Relaxed structures from a DFT study of an interstitial O2 molecule in amorphous Ga-Zn oxide (Ga:Zn = 1:2)

They can include metastable forms and reference structures, such as a clean host or a free molecule. Learned potentials proposed many of the starting structures, and made any amorphous part.

A periodic cell (Ga24O84Zn48), relaxed in r2SCAN:
156
Lattice="12.5613 0 0 0 12.5613 0 0 0 12.5613" pbc="T T T"
Zn 0.392 3.982 0.038
Zn 10.774 8.987 0
O 4.694 2.631 0.162
Ga 7.002 10.977 0.284
O 5.425 11.911 0.317
Zn 6.421 3.547 0.505
O 2.269 12.046 0.461
O 7.561 1.756 0.646
O 6.619 9.2 0.586
O 3.088 9.351 0.558
O 11.456 10.86 0.787
O 0.72 7.581 0.887
Ga 8.863 6.402 0.995
O 10.433 7.354 1.072
O 9.089 4.551 1.271
Zn 4.849 8.995 1.263
O 8.345 11.566 1.361
Zn 3.246 2.57 1.48
Zn 0.699 11.586 1.623
Zn 3.955 11.849 1.568
Zn 10.779 3.743 1.679
O 12.358 4.968 1.725
Ga 11.977 6.787 1.925
Zn 2.211 8.302 1.855
Ga 10.071 11.395 1.94
O 4.448 7.277 2.033
Ga 7.966 0.879 2.243
O 6.353 4.477 2.151
Zn 6.042 6.36 2.184
O 9.909 0.659 2.414
O 0.304 0.87 2.384
O 7.899 6.821 2.502
O 3.587 0.862 2.707
O 4.491 10.338 2.709
Ga 8.061 4.286 2.822
O 6.547 0.038 3.108
O 2.171 2.966 3.068
Zn 0.536 4.076 3.334
Ga 11.353 1.267 3.384
O 7.956 2.49 3.365
O 1.469 11.346 3.438
Ga 1.855 0.926 3.472
O 11.34 3.103 3.506
O 10.491 10.503 3.486
O 12.091 7.374 3.633
Ga 5.902 10.987 3.735
O 2.194 8.201 3.768
Zn 3.917 7.258 3.884
Zn 4.994 0.89 4.061
O 9.09 4.946 4.209
O 7.092 9.708 4.216
Zn 3.023 10.347 4.228
Zn 3.11 4.119 4.3
Zn 8.627 6.818 4.338
Zn 12.235 11.171 4.336
O 4.447 5.468 4.42
O 1.438 5.2 4.59
Zn 8.946 10.292 4.647
Ga 1.017 6.979 4.785
O 11.415 0.348 4.984
O 4.63 11.636 4.951
Zn 10.273 3.701 5.093
Zn 11.302 8.486 5.079
Ga 7.51 2.588 5.176
O 6.86 6.823 5.236
O 4.601 8.556 5.237
O 1.618 1.036 5.275
O 5.953 1.704 5.442
O 9.372 8.418 5.385
Ga 6.402 8.568 5.468
Ga 5.705 5.487 5.722
O 12.336 9.961 5.8
O 9.132 2.308 5.939
O 8.44 11.598 5.938
Zn 9.687 0.429 6.103
O 6.854 4.119 6.132
O 3.389 3.45 6.178
O 12.124 7.024 6.198
O 2.215 7.189 6.338
O 2.735 10.25 6.362
Ga 2.506 1.885 6.619
Zn 12.517 0.714 6.651
Ga 3.435 8.523 6.659
O 11.212 4.141 6.761
Zn 2.846 5.314 6.797
Zn 4.261 11.62 6.837
Zn 5.134 2.587 6.881
Ga 10.957 5.923 7.131
Ga 1.002 10.338 7.097
O 9.144 6.327 7.156
Ga 8.805 8.159 7.171
O 7.056 8.816 7.199
O 4.757 5.74 7.344
O 3.845 0.902 7.42
Zn 7.314 11.288 7.422
Zn 7.94 4.877 7.596
O 10.797 0.988 7.658
O 1.092 2.062 7.766
Zn 0.736 7.133 7.906
O 0.716 11.93 7.915
Zn 10.131 2.791 8.039
Zn 0.287 3.781 8.041
O 1.525 5.251 8.209
O 4.201 8.411 8.279
O 5.604 11.496 8.278
O 1.061 9.023 8.426
Zn 5.971 7.705 8.602
O 5.465 3.091 8.665
O 9.492 8.792 8.732
O 8.555 3.551 8.779
O 11.593 6.422 8.789
O 8.642 11.586 8.836
Ga 5.099 4.855 8.962
Zn 10.464 12.429 9.096
Zn 1.438 0.663 9.199
Zn 4.66 0.739 9.236
O 6.741 5.812 9.24
O 11.559 3.325 9.426
Zn 2.894 8.892 9.614
Zn 7.118 2.7 9.661
Zn 12.419 9.616 9.814
Zn 10.278 7.477 9.928
Zn 2.14 5.554 10.04
Ga 9.043 10.149 10.002
Zn 5.613 10.434 9.969
O 6.403 8.65 10.191
O 10.856 10.864 10.168
Zn 7.96 0.18 10.323
O 6.256 1.092 10.345
O 3.033 1.253 10.28
O 3.846 4.725 10.283
Zn 11.329 5.014 10.264
O 3.708 10.486 10.401
O 2.129 7.432 10.565
O 9.565 1.186 10.706
Ga 7.907 5.39 10.712
O 9.654 5.834 10.729
Zn 11.391 2.01 10.812
O 0.216 0.681 10.85
O 7.424 11.001 11.038
Zn 3.537 3.022 11.117
O 11.757 8.198 11.053
O 0.916 10.385 11.239
O 0.465 5.408 11.27
O 7.453 3.744 11.391
O 9.107 8.937 11.464
Ga 0.679 7.266 11.639
Zn 12.018 11.627 11.587
Ga 7.34 8.334 11.697
Zn 1.828 1.033 11.921
Ga 2.604 10.556 11.852
Zn 9.045 2.563 12.101
O 7.528 6.556 12.212
Zn 5.827 1.091 12.258
O 1.969 2.882 12.509
O 11.055 3.042 12.451
